Relaxed point defects in KCs3Au2Br2 (P4/mmm)

Each is one defect in a periodic cell, named by the atoms that it adds and removes. Nearby atoms may have rearranged, and its site needn't be the most stable one. Unless it was free, the lattice is the bulk crystal's, which may come from another functional.

Ca in place of one K atom (Au16Br16CaCs24K7, charge +1), relaxed in r2SCAN+rVV10:
64
Lattice="8.3697 8.3697 0 -8.3697 8.3697 0 0 0 16.3332" pbc="T T T"
K 4.167 8.375 -0.001
Au -1.845 1.845 1.506
Au 1.846 1.853 1.504
Au -2.111 6.261 1.546
Au 2.103 6.261 1.544
Au 6.521 6.524 1.502
Au -2.113 10.477 1.545
Au 2.102 10.481 1.546
Au 1.847 14.884 1.504
Cs -0.003 4.167 3.879
Cs 4.182 4.184 3.881
Cs -4.201 8.367 3.88
Cs -0.002 8.368 3.878
Cs 4.197 8.368 3.882
Cs -0.003 12.569 3.878
Cs 4.185 12.551 3.882
Cs -8.369 8.368 4.075
Br 2.112 2.113 6.031
Br -2.092 6.278 6.002
Br 2.086 6.277 6.002
Br 6.253 6.254 6.03
Br -2.093 10.46 6.001
Br 2.085 10.458 6.002
Br 6.254 10.48 6.031
Br 2.111 14.623 6.031
Cs 0 -0.001 8.162
Cs -0.001 4.2 8.162
Cs 4.184 4.185 8.162
Cs -4.17 8.368 8.161
Cs -0.001 8.369 8.162
Cs 4.167 8.37 8.163
Cs 0 12.538 8.161
Cs 4.184 12.553 8.163
Br -2.111 2.114 10.297
Br -6.254 6.255 10.295
Br -2.086 6.279 10.325
Br 2.091 6.279 10.326
Br 6.256 6.255 10.295
Br -6.253 10.484 10.296
Br -2.088 10.462 10.325
Br 2.09 10.462 10.327
Cs -8.366 8.368 12.252
Cs -4.184 4.183 12.443
Cs 0.001 4.169 12.446
Cs 4.185 4.187 12.441
Cs -4.198 8.37 12.442
Cs 0 8.371 12.445
Cs 4.198 8.373 12.444
Cs 0 12.572 12.445
Au -1.842 1.847 14.822
Au 1.853 1.854 14.821
Au -2.108 6.262 14.779
Au 2.11 6.266 14.78
Au -6.51 6.513 14.821
Au 6.515 6.525 14.823
Au -2.109 10.479 14.778
Au 2.107 10.48 14.781
K -4.193 4.191 16.331
K -0.005 4.202 16.329
K 4.18 4.185 16.328
Ca -8.365 8.368 16.326
K -4.169 8.371 16.329
K -0.002 8.372 16.329
K -0.008 12.541 16.328
